Relaxed structures: F-43m InP(110) on F-43m LiAlGe(110)

1 cell of InP(110) on 1 of LiAlGe(110), with [1-10] along [1-10]; the film is strained by +1.1% and +1.1% in the plane and −0.7% along its normal. The learned potential PET-MAD placed the film on the substrate, for up to three pairs of terminations. DFT then relaxed up to 6 Å on each side of the interface, with the rest of the substrate held and the rest of the film rigid, and the same atoms of each slab alone.

The strained slab of F-43m InP(110) alone (11 In and 11 P atoms), relaxed in r2SCAN+rVV10:
22
Lattice="4.2082 0 0 0 5.9513 0 0 0 34.56" pbc="T T F"
P 4.197 4.151 6.739
In 2.093 5.373 7.397
In 4.198 2.814 8.93
P 2.094 1.347 9.032
P 4.198 4.295 11.06
In 2.094 5.775 11.11
P 2.094 1.348 13.149
In 4.196 2.819 13.149
P 4.198 4.324 15.216
In 2.092 5.795 15.215
P 2.094 1.348 17.281
In 4.196 2.819 17.281
P 4.198 4.324 19.348
In 2.092 5.795 19.347
P 2.094 1.348 21.413
In 4.196 2.819 21.413
In 2.098 5.773 23.442
P 4.203 4.293 23.503
P 2.105 1.343 25.526
In 0.001 2.799 25.616
In 2.1 5.376 27.158
P 4.206 4.155 27.806
